Relaxed structures: β-Al1.5In0.5O3/β-AlIn0.25Ga0.75O3 on β-AlIn0.25Ga0.75O3(001)

Each layer is strained to the substrate's lattice, and an alloy is one ordered cell. In a superlattice, the layers' middles were held while the interfaces relaxed.

A superlattice of the two layers (Al26Ga7In7O60), relaxed in r2SCAN:
100
Lattice="12.213 0 0 0 3.021 0 5.6892 0 28.2547" pbc="T T T"
O 7.978 1.51 0.498
O 1.721 0 0.581
Al 4.634 1.51 1.013
Al 10.925 0 1.218
O 5.497 0 1.374
O 11.814 1.51 1.448
Al 1.428 1.51 1.71
In 7.63 0 1.863
O 3.309 1.51 2.216
O 9.72 0 2.569
O 1.238 0 3.112
O 7.659 1.51 3.42
In 3.315 0 3.779
Al 9.542 1.51 3.986
O 5.432 0 4.223
O 11.377 1.51 4.239
Al 12.263 0 4.486
Al 6.298 1.51 4.553
O 9.28 0 5.126
O 2.929 1.51 5.153
O 12.649 0 6.23
O 6.788 1.51 6.203
Al 3.418 1.51 6.803
Al 9.666 0 6.87
O 4.291 0 7.124
O 10.549 1.51 7.109
Al 12.376 1.51 7.363
In 6.42 0 7.563
O 2.048 1.51 7.923
O 8.49 0 8.255
O 12.191 0 8.779
O 6.419 1.51 9.111
In 2.048 0 9.472
Al 8.304 1.51 9.671
O 4.177 0 9.911
O 10.132 1.51 9.925
Al 11.025 0 10.181
Al 5.045 1.51 10.222
O 8.053 0 10.814
O 13.854 1.51 10.845
O 11.426 0 11.941
O 5.572 1.51 11.855
Al 14.317 1.51 12.523
Al 8.445 0 12.553
O 3.009 0 12.765
O 9.334 1.51 12.83
Al 11.175 1.51 13.091
In 5.135 0 13.189
O 13.013 1.51 13.753
O 7.236 0 13.915
O 11.047 0 14.524
O 5.084 1.51 14.715
Al 12.865 0 15.119
Al 7.057 1.51 15.29
O 14.749 0 15.458
O 8.913 1.51 15.625
Ga 3.553 1.51 15.785
Al 9.816 0 15.88
O 12.584 1.51 16.243
O 6.759 0 16.391
O 4.238 1.51 17.454
O 10.224 0 17.63
Ga 12.939 1.51 18.045
Ga 7.112 0 18.196
O 13.941 0 18.368
O 8.104 1.51 18.507
In 3.808 0 18.804
Al 9.903 1.51 18.79
O 11.685 1.51 19.442
O 5.862 0 19.602
O 9.727 0 20.198
O 15.959 1.51 20.341
Al 11.548 0 20.788
Al 5.684 1.51 20.955
O 13.419 0 21.089
O 7.552 1.51 21.261
Ga 14.43 1.51 21.406
Al 8.461 0 21.515
O 11.252 1.51 21.893
O 5.387 0 22.043
O 15.1 1.51 23.083
O 8.865 0 23.262
Ga 11.584 1.51 23.688
Ga 5.753 0 23.838
O 12.584 0 23.989
O 6.75 1.51 24.125
In 14.666 0 24.436
Al 8.548 1.51 24.412
O 10.325 1.51 25.07
O 16.704 0 25.23
O 8.375 0 25.835
O 14.6 1.51 25.992
Al 10.196 0 26.426
Al 16.51 1.51 26.619
O 12.07 0 26.707
O 6.163 1.51 26.838
Ga 13.069 1.51 27.047
Al 7.058 0 27.096
O 9.959 1.51 27.558
O 16.241 0 27.733
